Relaxed structures: Ag(111) on TiO2(110) (rutile structure)

The metal film is strained to fit the substrate, and the learned potential PET-MAD placed it. DFT then relaxed the substrate's upper half and the film's two nearest planes, with the rest of the film rigid.

The substrate's slab alone (72 O and 36 Ti atoms), relaxed in r2SCAN+rVV10:
108
Lattice="-6.4818 8.8555 0 -6.4818 -8.8555 0 0 0 29.162" pbc="T T F"
O -9.721 -2.942 5.5
O -3.239 -2.942 5.5
O -9.721 0.01 5.5
O -3.239 0.01 5.5
O -9.721 2.961 5.5
O -3.239 2.961 5.5
Ti -9.721 -4.412 6.58
O -7.681 -4.42 6.554
O -5.279 -4.42 6.556
Ti -3.239 -4.412 6.58
O -11.76 -1.468 6.556
Ti -9.721 -1.46 6.58
O -7.681 -1.468 6.554
O -5.279 -1.468 6.556
Ti -3.239 -1.46 6.58
O -1.199 -1.468 6.554
O -11.76 1.484 6.556
Ti -9.721 1.492 6.58
O -7.681 1.484 6.554
O -5.279 1.484 6.556
Ti -3.239 1.492 6.58
O -1.199 1.484 6.554
O -7.681 4.436 6.554
O -5.279 4.436 6.556
Ti -6.48 -8.854 6.844
Ti -6.48 -5.902 6.844
Ti -6.48 -2.95 6.844
Ti -6.48 0.002 6.844
Ti -6.48 2.954 6.844
Ti -6.48 5.906 6.844
O -9.721 -2.95 8.021
O -3.239 -2.95 8.021
O -9.721 0.001 8.021
O -3.239 0.001 8.021
O -9.721 2.953 8.021
O -3.239 2.953 8.021
O -6.481 -8.854 8.69
O -6.481 -5.902 8.69
O -6.481 -2.95 8.69
O -6.481 0.002 8.69
O -6.481 2.953 8.69
O -6.482 5.905 8.69
Ti -6.482 -7.38 9.963
O -8.454 -4.428 9.963
Ti -6.482 -4.428 9.963
O -4.509 -4.428 9.963
Ti -9.723 -2.952 9.963
Ti -3.241 -2.952 9.963
O -10.991 -1.476 9.963
O -8.454 -1.476 9.963
Ti -6.482 -1.476 9.963
O -4.509 -1.476 9.963
O -1.972 -1.476 9.963
Ti -9.723 0 9.963
Ti -3.241 0 9.963
O -10.991 1.476 9.963
O -8.454 1.476 9.963
Ti -6.482 1.476 9.963
O -4.509 1.476 9.963
O -1.972 1.476 9.963
Ti -9.723 2.952 9.963
Ti -3.241 2.952 9.963
O -8.454 4.428 9.963
Ti -6.482 4.428 9.963
O -4.509 4.428 9.963
Ti -6.482 7.38 9.963
O -6.482 -5.902 11.236
O -6.482 -2.95 11.236
O -6.482 0.001 11.236
O 0 0.001 11.236
O -6.482 2.953 11.236
O -6.482 5.905 11.236
O -9.722 -2.957 11.905
O -3.24 -2.957 11.905
O -9.722 -0.005 11.905
O -3.24 -0.005 11.905
O -9.722 2.947 11.905
O -3.24 2.947 11.905
Ti -6.481 -8.852 13.083
Ti -6.481 -5.9 13.083
Ti -6.481 -2.948 13.083
Ti -6.481 0.004 13.083
Ti -6.481 2.956 13.083
Ti -6.481 5.907 13.083
Ti -9.722 -4.409 13.347
Ti -3.24 -4.409 13.347
Ti -9.722 -1.457 13.347
Ti -3.24 -1.457 13.347
Ti -9.722 1.494 13.347
Ti -3.24 1.494 13.347
O -7.682 -4.425 13.371
O -5.279 -4.425 13.37
O -11.761 -1.473 13.37
O -7.682 -1.473 13.371
O -5.279 -1.473 13.37
O -1.2 -1.473 13.371
O -11.761 1.479 13.37
O -7.682 1.479 13.371
O -5.279 1.479 13.37
O -1.2 1.479 13.371
O -7.682 4.431 13.371
O -5.279 4.431 13.37
O -9.722 -2.945 14.428
O -3.24 -2.945 14.428
O -9.722 0.007 14.428
O -3.24 0.007 14.428
O -9.722 2.959 14.428
O -3.24 2.959 14.428

The strained film alone (64 Ag atoms), relaxed in r2SCAN+rVV10:
64
Lattice="-6.4818 8.8555 0 -6.4818 -8.8555 0 0 0 29.162" pbc="T T F"
Ag -6.646 -4.961 16.719
Ag -3.81 -4.407 16.719
Ag -8.267 -2.747 16.719
Ag -5.431 -2.194 16.719
Ag -2.595 -1.64 16.719
Ag -9.887 -0.533 16.719
Ag -7.051 0.02 16.719
Ag -4.215 0.574 16.719
Ag -1.38 1.127 16.719
Ag -11.508 1.681 16.719
Ag -8.672 2.234 16.719
Ag -5.836 2.788 16.719
Ag -3 3.341 16.719
Ag -7.456 5.001 16.719
Ag -4.621 5.555 16.719
Ag -6.241 7.769 16.719
Ag -6.646 -6.626 19.065
Ag -8.267 -4.412 19.065
Ag -5.431 -3.859 19.065
Ag -2.595 -3.305 19.065
Ag -9.887 -2.198 19.065
Ag -7.051 -1.645 19.065
Ag -4.216 -1.092 19.065
Ag -1.38 -0.538 19.065
Ag -11.508 0.015 19.065
Ag -8.672 0.569 19.065
Ag -5.836 1.122 19.065
Ag -3 1.676 19.065
Ag -10.292 2.783 19.065
Ag -7.456 3.336 19.065
Ag -4.621 3.89 19.065
Ag -6.241 6.103 19.065
Ag -6.635 -8.283 21.402
Ag -8.255 -6.069 21.402
Ag -5.42 -5.516 21.402
Ag -9.876 -3.855 21.402
Ag -7.04 -3.302 21.402
Ag -4.204 -2.748 21.402
Ag -11.496 -1.642 21.402
Ag -8.661 -1.088 21.402
Ag -5.825 -0.535 21.402
Ag -2.989 0.019 21.402
Ag -10.281 1.126 21.402
Ag -7.445 1.679 21.402
Ag -4.609 2.233 21.402
Ag -9.066 3.893 21.402
Ag -6.23 4.447 21.402
Ag -7.85 6.661 21.402
Ag -5.285 -7.176 23.755
Ag -6.905 -4.962 23.755
Ag -4.069 -4.409 23.755
Ag -8.525 -2.748 23.755
Ag -5.69 -2.195 23.755
Ag -2.854 -1.642 23.755
Ag -10.146 -0.535 23.755
Ag -7.31 0.019 23.755
Ag -4.474 0.572 23.755
Ag -1.639 1.126 23.755
Ag -8.931 2.233 23.755
Ag -6.095 2.786 23.755
Ag -3.259 3.34 23.755
Ag -7.715 5 23.755
Ag -4.879 5.554 23.755
Ag -6.5 7.767 23.755
